Relaxed point defects in AgMg2InS4 (I-42m)

Each is one defect in a periodic cell, named by the atoms that it adds and removes. Nearby atoms may have rearranged, and its site needn't be the most stable one. Unless it was free, the lattice is the bulk crystal's, which may come from another functional.

Mg in place of one In atom (Ag12In11Mg25S48, charge -1), relaxed in r2SCAN+rVV10:
96
Lattice="-8.6655 -8.6655 -5.5933 8.6655 -8.6655 -5.5933 5.777 -5.777 11.1867" pbc="T T T"
S 1.483 -15.848 -9.725
Mg -0.029 -14.474 -8.355
S -1.372 -15.957 -7.041
S -4.366 -12.963 -7.038
S 1.409 -12.966 -7.049
Ag -2.839 -14.489 -5.627
In -0.003 -11.575 -5.588
In 5.778 -11.551 -5.581
Ag -2.884 -8.665 -5.594
Ag 2.889 -8.67 -5.587
Ag 8.666 -8.666 -5.583
Ag 2.843 -14.496 -5.549
S 4.363 -18.742 -4.129
S 1.371 -15.96 -4.136
S -1.413 -12.964 -4.123
S 4.36 -12.969 -4.144
S 1.401 -10.154 -4.133
S -4.365 -10.139 -4.136
S 7.183 -10.148 -4.131
S -1.401 -7.18 -4.135
S 4.369 -7.191 -4.134
Mg 2.855 -17.303 -2.823
Mg 0.027 -14.477 -2.823
Mg 5.772 -14.439 -2.796
Mg -2.894 -11.556 -2.794
Mg 2.889 -11.559 -2.792
Mg 8.694 -11.522 -2.764
Mg -5.811 -8.696 -2.764
Mg 0.001 -8.669 -2.791
Mg 5.812 -8.634 -2.762
Mg -2.894 -5.781 -2.794
Mg 2.898 -5.779 -2.791
S 4.3 -15.855 -1.455
S 1.473 -13.032 -1.451
S 7.251 -13.031 -1.465
S -1.487 -10.07 -1.451
S 4.298 -10.076 -1.463
S 10.036 -10.037 -1.45
S -4.3 -7.257 -1.463
S 1.487 -7.263 -1.455
S -1.487 -4.296 -1.459
In 2.885 -20.214 0.01
Ag 5.782 -17.33 0.002
In 2.89 -14.443 -0.009
In 8.662 -14.418 0
Ag -0.001 -11.552 0.008
Ag 5.818 -11.508 0.039
Ag 11.5 -11.507 -0.035
In -2.911 -8.668 0.002
In 2.913 -8.663 0.002
Mg 8.663 -8.667 0.004
Ag -0.003 -5.78 -0.001
In 2.892 -2.892 0.014
S 4.298 -13.035 1.449
S 4.305 -18.809 1.459
S 1.487 -15.851 1.46
S 7.262 -15.842 1.457
S -1.486 -13.038 1.465
S 10.072 -13.03 1.467
S 1.489 -10.066 1.457
S 7.289 -10.042 1.454
S -1.489 -7.263 1.455
S 4.299 -7.254 1.469
S 1.473 -4.301 1.457
Mg 2.892 -17.339 2.801
Mg 8.657 -17.332 2.802
Mg 0.002 -14.446 2.797
Mg 5.776 -14.438 2.797
Mg 11.548 -14.436 2.801
Mg -2.896 -11.552 2.798
Mg 2.897 -11.552 2.793
Mg 8.635 -11.519 2.772
Mg 0.001 -8.661 2.794
Mg 5.81 -8.696 2.77
Mg 2.889 -5.774 2.799
S 4.377 -15.928 4.138
S 10.147 -15.929 4.135
S 1.41 -12.958 4.132
S 7.188 -12.966 4.141
S 12.96 -12.962 4.143
S 10.152 -10.152 4.139
S -1.401 -10.148 4.132
S 4.363 -10.14 4.144
S 1.4 -7.178 4.141
S 7.183 -7.186 4.14
S 4.359 -4.361 4.149
In -0.005 -11.562 5.598
In 5.78 -11.552 5.584
Ag 2.883 -8.66 5.602
Ag 8.669 -8.669 5.59
In 5.777 -5.779 5.585
S 7.184 -10.151 7.057
S 1.403 -10.146 7.053
S 4.371 -7.179 7.06
Mg 5.777 -8.666 8.394
S 7.263 -7.262 9.733
